Relaxed crystal structures

CaCrF4 (I4/mcm), relaxed in r2SCAN+U:
{"group": "I4/mcm", "cell": {"a": 5.42, "c": 10.592}, "sites": [["Ca", "4a", 0, 0, 0.25], ["Cr", "4d", 0, 0.5, 0], ["F", "16l", 0.185, 0.685, 0.13]]}

CaCrF5 (C2/c), relaxed in r2SCAN+U:
{"group": "C2/c", "cell": {"a": 8.964, "b": 6.459, "c": 7.532, "beta": 114.88}, "sites": [["Cr", "4a", 0, 0, 0], ["Ca", "4e", 0, 0.5446, 0.25], ["F", "4e", 0, 0.9242, 0.25], ["F", "8f", 0.0118, 0.7067, 0.9708], ["F", "8f", 0.23, 0.0212, 0.1184]]}

LiCrF4 (P2/c), relaxed in r2SCAN+U:
{"group": "P2/c", "cell": {"a": 4.513, "b": 5.548, "c": 5.011, "beta": 92.51}, "sites": [["Cr", "2e", 0, 0.1504, 0.25], ["Li", "2f", 0.5, 0.624, 0.25], ["F", "4g", 0.2245, 0.1128, 0.9304], ["F", "4g", 0.2569, 0.3733, 0.4128]]}

CrF3 (R-3), relaxed in r2SCAN+U:
{"group": "R-3", "cell": {"a": 5.127, "c": 13.767}, "sites": [["Cr", "6c", 0, 0, 0.3329], ["F", "18f", 0.3636, -0.0008, 0.0734]]}

NiCrF5 (C2/c), relaxed in r2SCAN+U:
{"group": "C2/c", "cell": {"a": 8.41, "b": 6.212, "c": 7.269, "beta": 115.77}, "sites": [["Cr", "4a", 0, 0, 0], ["Ni", "4e", 0, 0.5149, 0.25], ["F", "4e", 0, 0.904, 0.25], ["F", "8f", 0.0178, 0.6978, 0.9628], ["F", "8f", 0.2475, 0.0342, 0.1335]]}
